Relaxed crystal structures

Th3Co2Si7 (Cmmm), relaxed in r2SCAN:
{"group": "Cmmm", "cell": {"a": 4.116, "b": 24.97, "c": 4.171}, "sites": [["Th", "2a", 0, 0, 0], ["Th", "4j", 0, 0.3165, 0.5], ["Co", "4i", 0, 0.1289, 0], ["Si", "2c", 0.5, 0, 0.5], ["Si", "4i", 0, 0.2219, 0], ["Si", "4i", 0, 0.4108, 0], ["Si", "4j", 0, 0.0894, 0.5]]}

Th3Co2Ge7 (Cmmm), relaxed in r2SCAN:
{"group": "Cmmm", "cell": {"a": 4.254, "b": 25.466, "c": 4.268}, "sites": [["Th", "2a", 0, 0, 0], ["Th", "4j", 0, 0.3163, 0.5], ["Co", "4i", 0, 0.1289, 0], ["Ge", "2c", 0.5, 0, 0.5], ["Ge", "4i", 0, 0.2204, 0], ["Ge", "4i", 0, 0.4108, 0], ["Ge", "4j", 0, 0.0896, 0.5]]}

Th3Co2Ga4Ge3 (Cmmm), relaxed in r2SCAN:
{"group": "Cmmm", "cell": {"a": 4.248, "b": 25.912, "c": 4.252}, "sites": [["Th", "2a", 0, 0, 0], ["Th", "4j", 0, 0.3145, 0.5], ["Co", "4i", 0, 0.1308, 0], ["Ge", "2c", 0.5, 0, 0.5], ["Ge", "4i", 0, 0.2199, 0], ["Ga", "4i", 0, 0.4088, 0], ["Ga", "4j", 0, 0.0913, 0.5]]}

La3Co2Sn4Sb3 (Cmmm), relaxed in r2SCAN:
{"group": "Cmmm", "cell": {"a": 4.678, "b": 27.749, "c": 4.603}, "sites": [["La", "2a", 0, 0, 0], ["La", "4j", 0, 0.3122, 0.5], ["Co", "4i", 0, 0.1261, 0], ["Sb", "2c", 0.5, 0, 0.5], ["Sb", "4i", 0, 0.2139, 0], ["Sn", "4i", 0, 0.4086, 0], ["Sn", "4j", 0, 0.0912, 0.5]]}

Ce3Co2Ge7 (Cmmm), relaxed in r2SCAN:
{"group": "Cmmm", "cell": {"a": 4.205, "b": 25.358, "c": 4.236}, "sites": [["Ce", "2a", 0, 0, 0], ["Ce", "4j", 0, 0.317, 0.5], ["Co", "4i", 0, 0.1276, 0], ["Ge", "2c", 0.5, 0, 0.5], ["Ge", "4i", 0, 0.2198, 0], ["Ge", "4i", 0, 0.4122, 0], ["Ge", "4j", 0, 0.0879, 0.5]]}
